Relaxed structures from a DFT study of N on O's site in amorphous In-Ga-Zn oxide (In:Ga:Zn = 1:4:1)

They can include metastable forms and reference structures, such as a clean host or a free molecule. Learned potentials proposed many of the starting structures, and made any amorphous part.

A periodic cell (Ga48In12NO101Zn12, charge -1), relaxed in HSE06:
174
Lattice="12.9534 0 0 0 12.9534 0 0 0 12.9534" pbc="T T T"
O 11.606 9.221 0.009
O 3.668 12.098 0.027
O 12.235 5.182 0.053
O 4.737 5.374 0.058
Ga 6.467 4.524 0.324
O 1.701 8.959 0.331
Ga 0.244 10.063 0.348
O 8.778 9.013 0.551
O 10.001 6.498 0.744
O 2.614 3.407 0.871
Ga 2.972 5.316 1.032
N 7.336 6.044 1.252
Zn 10.581 8.234 1.379
O 1.259 0.225 1.541
Zn 7.317 9.951 1.468
In 7.199 1.801 1.616
Ga 9.668 12.433 1.629
O 10.277 3.643 1.703
O 6 3.436 1.813
Zn 5.551 6.796 1.814
O 9.168 1.24 1.897
Zn 2.85 8.579 1.942
In 2.89 11.927 1.901
In 12.401 4.617 1.983
O 3.649 6.761 2.075
O 0.597 10.746 2.074
O 11.364 0.054 2.151
O 12.716 2.597 2.244
O 1.422 5.296 2.331
O 8.276 11.476 2.349
In 1.851 2.104 2.395
O 3.741 10.211 2.448
Ga 10.911 1.976 2.474
In 9.16 5.379 2.507
O 3.582 0.768 2.806
O 6.329 8.806 2.78
Ga 12.92 12.387 2.923
O 11.239 8.835 3.042
O 1.544 8.07 3.293
O 6.564 0.746 3.355
O 11.246 5.617 3.385
Zn 6.157 4.368 3.502
O 8.905 7.299 3.528
In 0.127 9.424 3.724
Ga 1.852 6.352 3.751
Ga 4.916 1.401 3.859
O 8.052 4.09 3.941
Ga 7.165 7.609 3.929
Zn 4.93 9.82 3.902
Ga 7.667 12.271 3.898
O 5.874 6.279 4.047
O 1.041 0.476 4.052
O 4.753 3.187 4.216
O 11.126 1.98 4.32
O 1.719 3.078 4.256
Ga 10.036 8.491 4.373
O 12.294 11.322 4.375
Zn 0.098 2.072 4.786
O 3.216 5.604 4.797
O 6.559 11.103 4.81
Ga 3.194 3.77 5.003
Ga 11.803 6.055 5.047
O 9.221 9.994 5.011
O 9.089 12.732 4.967
Zn 2.575 12.825 5.096
O 4.056 8.434 5.153
O 3.602 11.105 5.245
O 0.685 6.245 5.293
Ga 4.579 6.697 5.39
O 4.386 0.791 5.564
Ga 10.12 1.226 5.608
O 11.129 7.693 5.637
O 7.296 8.145 5.694
O 1.063 9.664 5.685
Ga 8.063 3.787 5.751
Ga 2.883 9.569 6.044
Ga 7.543 9.938 6.068
Ga 0.112 11.247 6.054
Ga 9.996 11.381 6.098
O 11.341 4.862 6.337
In 5.221 11.893 6.383
O 9.195 2.486 6.529
O 8.462 5.424 6.492
O 6.629 2.922 6.587
O 1.346 12.471 6.61
O 12.701 2.068 6.734
O 3.493 3.226 6.722
O 10.855 0.019 6.815
O 11.547 10.537 6.824
Ga 5.036 2.05 6.899
O 5.391 6.06 6.916
Ga 1.277 6.183 7.079
O 5.94 10.057 7.084
O 8.69 10.791 7.333
O 6.371 0.408 7.437
Ga 12.262 3.697 7.45
In 7.207 6.863 7.355
In 11.647 8.67 7.511
O 0.997 4.432 7.606
O 2.973 6.494 7.607
Ga 0.664 0.766 7.745
In 10.018 5.626 7.852
O 2.918 9.428 7.885
In 7.87 1.752 8.081
O 0.147 7.287 8.057
Ga 2.348 3.297 8.209
O 4.25 11.967 8.239
O 10.138 7.648 8.401
Ga 4.462 5.45 8.461
O 4.44 1.686 8.627
Ga 10.957 0.141 8.761
O 7.27 8.425 8.776
O 12.762 12.488 8.806
O 9.09 0.156 8.918
O 1.471 1.875 8.915
O 11.255 4.324 8.862
Ga 6.148 9.871 8.872
O 5.91 4.23 9.008
Zn 3.3 7.852 9.008
O 8.275 6.103 9.101
Ga 3.314 10.716 9.108
Ga 8.569 11.347 9.105
Ga 5.517 0.095 9.181
O 8.604 3.323 9.307
O 3.398 4.197 9.353
O 11.42 1.813 9.485
O 12.438 9.509 9.575
O 6.8 11.462 9.566
Ga 8.829 7.961 9.734
O 4.701 6.716 9.81
Ga 4.846 2.97 9.885
Ga 7.465 4.665 9.881
Ga 0.187 7.835 9.856
O 6.643 1.542 9.997
Ga 10.3 3.184 10.023
O 4.713 9.668 10.052
O 9.086 9.864 10.163
Ga 12.898 11.215 10.199
O 2.049 11.405 10.213
O 1.917 8.058 10.368
O 10.962 11.908 10.392
Zn 0.215 2.032 10.563
O 4.683 12.635 10.813
O 12.417 6.506 10.895
O 1.187 3.641 11.211
Ga 2.906 12.614 11.338
O 10.132 4.376 11.431
O 9.475 7.337 11.379
O 9.373 1.616 11.509
O 6.763 5.166 11.47
Ga 5.333 6.459 11.54
Ga 7.513 1.593 11.581
O 4.402 2.688 11.589
Ga 10.612 0.257 11.666
O 1.892 1.122 11.705
Ga 0.597 5.259 11.77
O 6.709 7.842 11.782
Ga 5.472 9.225 11.763
Ga 10.813 6.034 12.008
In 9.97 10.018 11.983
O 12.004 1.338 12.102
Ga 2.677 2.833 12.054
Ga 2.441 7.836 12.081
O 0.215 11.424 12.064
O 4.229 8.009 12.329
Ga 5.461 12.221 12.447
O 2.074 6.075 12.497
Zn 0.393 0.291 12.847
O 7.645 3.026 12.798
O 6.132 10.55 12.825
O 9.87 11.941 12.84
O 6.739 0.491 12.902
Zn 9.656 3.204 12.888
Ga 8.213 7.249 12.918
